Relaxed structures: La2PtSi3

In La2PtSi3, every Si atom was replaced by Ga, Ge, Sn or Pb. Each began in the structure of La2PtSi3, and the atoms and the lattice relaxed within its symmetry.

La2PtSi3 (Imm2), relaxed in PBEsol:
{"group": "Imm2", "cell": {"a": 4.16, "b": 4.256, "c": 14.339}, "sites": [["La", "2a", 0, 0, 0.9988], ["La", "2b", 0, 0.5, 0.7457], ["Pt", "2a", 0, 0, 0.4135], ["Si", "2a", 0, 0, 0.5798], ["Si", "2b", 0, 0.5, 0.166], ["Si", "2b", 0, 0.5, 0.3314]]}

La2PtSi3 (Imm2), relaxed in HSE06:
{"group": "Imm2", "cell": {"a": 4.172, "b": 4.311, "c": 14.408}, "sites": [["La", "2a", 0, 0, 0.9986], ["La", "2b", 0, 0.5, 0.7452], ["Pt", "2a", 0, 0, 0.4135], ["Si", "2a", 0, 0, 0.5789], ["Si", "2b", 0, 0.5, 0.167], ["Si", "2b", 0, 0.5, 0.3319]]}

La2PtSi3 (Imm2), relaxed in HISS:
{"group": "Imm2", "cell": {"a": 4.155, "b": 4.317, "c": 14.389}, "sites": [["La", "2a", 0, 0, 0.9987], ["La", "2b", 0, 0.5, 0.7452], ["Pt", "2a", 0, 0, 0.4135], ["Si", "2a", 0, 0, 0.5786], ["Si", "2b", 0, 0.5, 0.1673], ["Si", "2b", 0, 0.5, 0.3318]]}

La2PtGa3 (Imm2), relaxed in PBEsol:
{"group": "Imm2", "cell": {"a": 4.138, "b": 4.346, "c": 15.222}, "sites": [["Ga", "2a", 0, 0, 0.5794], ["Ga", "2b", 0, 0.5, 0.1646], ["Ga", "2b", 0, 0.5, 0.3294], ["La", "2a", 0, 0, 0.9946], ["La", "2b", 0, 0.5, 0.7533], ["Pt", "2a", 0, 0, 0.4138]]}

La2PtGa3 (Imm2), relaxed in HSE06:
{"group": "Imm2", "cell": {"a": 4.17, "b": 4.43, "c": 15.351}, "sites": [["Ga", "2a", 0, 0, 0.5784], ["Ga", "2b", 0, 0.5, 0.1643], ["Ga", "2b", 0, 0.5, 0.3306], ["La", "2a", 0, 0, 0.9967], ["La", "2b", 0, 0.5, 0.7528], ["Pt", "2a", 0, 0, 0.4124]]}

La2PtGa3 (Imm2), relaxed in HISS:
{"group": "Imm2", "cell": {"a": 4.157, "b": 4.433, "c": 15.312}, "sites": [["Ga", "2a", 0, 0, 0.5786], ["Ga", "2b", 0, 0.5, 0.1641], ["Ga", "2b", 0, 0.5, 0.3306], ["La", "2a", 0, 0, 0.997], ["La", "2b", 0, 0.5, 0.7525], ["Pt", "2a", 0, 0, 0.4124]]}

La2PtGe3 (Imm2), relaxed in PBEsol:
{"group": "Imm2", "cell": {"a": 4.239, "b": 4.32, "c": 14.764}, "sites": [["Ge", "2a", 0, 0, 0.578], ["Ge", "2b", 0, 0.5, 0.1668], ["Ge", "2b", 0, 0.5, 0.3337], ["La", "2a", 0, 0, 0.9964], ["La", "2b", 0, 0.5, 0.7472], ["Pt", "2a", 0, 0, 0.4131]]}

La2PtGe3 (Imm2), relaxed in HSE06:
{"group": "Imm2", "cell": {"a": 4.253, "b": 4.379, "c": 14.846}, "sites": [["Ge", "2a", 0, 0, 0.5769], ["Ge", "2b", 0, 0.5, 0.1677], ["Ge", "2b", 0, 0.5, 0.3347], ["La", "2a", 0, 0, 0.9969], ["La", "2b", 0, 0.5, 0.7465], ["Pt", "2a", 0, 0, 0.4125]]}

La2PtGe3 (Imm2), relaxed in HISS:
{"group": "Imm2", "cell": {"a": 4.24, "b": 4.379, "c": 14.793}, "sites": [["Ge", "2a", 0, 0, 0.5771], ["Ge", "2b", 0, 0.5, 0.1677], ["Ge", "2b", 0, 0.5, 0.3345], ["La", "2a", 0, 0, 0.997], ["La", "2b", 0, 0.5, 0.7464], ["Pt", "2a", 0, 0, 0.4126]]}

La2PtSn3 (Imm2), unstable to distortion according to a learned potential, relaxed in PBEsol:
{"group": "Imm2", "cell": {"a": 4.427, "b": 4.534, "c": 16.337}, "sites": [["La", "2a", 0, 0, 0.9908], ["La", "2b", 0, 0.5, 0.7537], ["Pt", "2a", 0, 0, 0.4126], ["Sn", "2a", 0, 0, 0.5696], ["Sn", "2b", 0, 0.5, 0.1698], ["Sn", "2b", 0, 0.5, 0.3387]]}

La2PtSn3 (Imm2), unstable to distortion according to a learned potential, relaxed in HSE06:
{"group": "Imm2", "cell": {"a": 4.486, "b": 4.592, "c": 16.311}, "sites": [["La", "2a", 0, 0, 0.9925], ["La", "2b", 0, 0.5, 0.7526], ["Pt", "2a", 0, 0, 0.4117], ["Sn", "2a", 0, 0, 0.5693], ["Sn", "2b", 0, 0.5, 0.1694], ["Sn", "2b", 0, 0.5, 0.3397]]}

La2PtSn3 (Imm2), unstable to distortion according to a learned potential, relaxed in HISS:
{"group": "Imm2", "cell": {"a": 4.483, "b": 4.59, "c": 16.231}, "sites": [["La", "2a", 0, 0, 0.9928], ["La", "2b", 0, 0.5, 0.7525], ["Pt", "2a", 0, 0, 0.4117], ["Sn", "2a", 0, 0, 0.5696], ["Sn", "2b", 0, 0.5, 0.1691], ["Sn", "2b", 0, 0.5, 0.3396]]}

La2PtPb3 (Imm2), unstable to distortion according to a learned potential, relaxed in PBEsol:
{"group": "Imm2", "cell": {"a": 3.771, "b": 4.561, "c": 20.366}, "sites": [["La", "2a", 0, 0, 0.0295], ["La", "2b", 0, 0.5, 0.7436], ["Pb", "2a", 0, 0, 0.4293], ["Pb", "2b", 0, 0.5, 0.165], ["Pb", "2b", 0, 0.5, 0.3311], ["Pt", "2a", 0, 0, 0.5664]]}

La2PtPb3 (Imm2), unstable to distortion according to a learned potential, relaxed in HSE06:
{"group": "Imm2", "cell": {"a": 3.915, "b": 4.582, "c": 20.163}, "sites": [["La", "2a", 0, 0, 0.028], ["La", "2b", 0, 0.5, 0.7435], ["Pb", "2a", 0, 0, 0.4299], ["Pb", "2b", 0, 0.5, 0.1639], ["Pb", "2b", 0, 0.5, 0.3318], ["Pt", "2a", 0, 0, 0.5677]]}

La2PtPb3 (Imm2), unstable to distortion according to a learned potential, relaxed in HISS:
{"group": "Imm2", "cell": {"a": 3.969, "b": 4.557, "c": 19.965}, "sites": [["La", "2a", 0, 0, 0.0269], ["La", "2b", 0, 0.5, 0.7428], ["Pb", "2a", 0, 0, 0.4305], ["Pb", "2b", 0, 0.5, 0.1634], ["Pb", "2b", 0, 0.5, 0.3327], ["Pt", "2a", 0, 0, 0.5686]]}

La2PtGe3 (Imm2), held on the lattice of La2PtSi3, relaxed in r2SCAN:
{"group": "Imm2", "cell": {"a": 4.22, "b": 4.313, "c": 14.406}, "sites": [["Ge", "2a", 0, 0, 0.5796], ["Ge", "2b", 0, 0.5, 0.1658], ["Ge", "2b", 0, 0.5, 0.333], ["La", "2a", 0, 0, 0.9969], ["La", "2b", 0, 0.5, 0.7471], ["Pt", "2a", 0, 0, 0.4128]]}

La2PtGe3 (Imm2), held on the lattice of La2PtSi3, relaxed in PBEsol:
{"group": "Imm2", "cell": {"a": 4.16, "b": 4.256, "c": 14.342}, "sites": [["Ge", "2a", 0, 0, 0.5792], ["Ge", "2b", 0, 0.5, 0.1661], ["Ge", "2b", 0, 0.5, 0.3329], ["La", "2a", 0, 0, 0.9972], ["La", "2b", 0, 0.5, 0.747], ["Pt", "2a", 0, 0, 0.4128]]}

La2PtGe3 (Imm2), held on the lattice of La2PtSi3, relaxed in HSE06:
{"group": "Imm2", "cell": {"a": 4.171, "b": 4.312, "c": 14.411}, "sites": [["Ge", "2a", 0, 0, 0.5781], ["Ge", "2b", 0, 0.5, 0.1672], ["Ge", "2b", 0, 0.5, 0.334], ["La", "2a", 0, 0, 0.9977], ["La", "2b", 0, 0.5, 0.7462], ["Pt", "2a", 0, 0, 0.412]]}

La2PtGe3 (Imm2), held on the lattice of La2PtSi3, relaxed in HISS:
{"group": "Imm2", "cell": {"a": 4.157, "b": 4.318, "c": 14.389}, "sites": [["Ge", "2a", 0, 0, 0.578], ["Ge", "2b", 0, 0.5, 0.1674], ["Ge", "2b", 0, 0.5, 0.3339], ["La", "2a", 0, 0, 0.9978], ["La", "2b", 0, 0.5, 0.7461], ["Pt", "2a", 0, 0, 0.412]]}
